Relaxed crystal structures

CaSO4 (Cmcm), relaxed in PBE:
{"group": "Cmcm", "cell": {"a": 5.403, "b": 8.464, "c": 7.622}, "sites": [["Ca", "4a", 0, 0, 0], ["S", "4c", 0, 0.3594, 0.25], ["O", "8f", 0, 0.2634, 0.0879], ["O", "8g", 0.2274, 0.4633, 0.25]]}
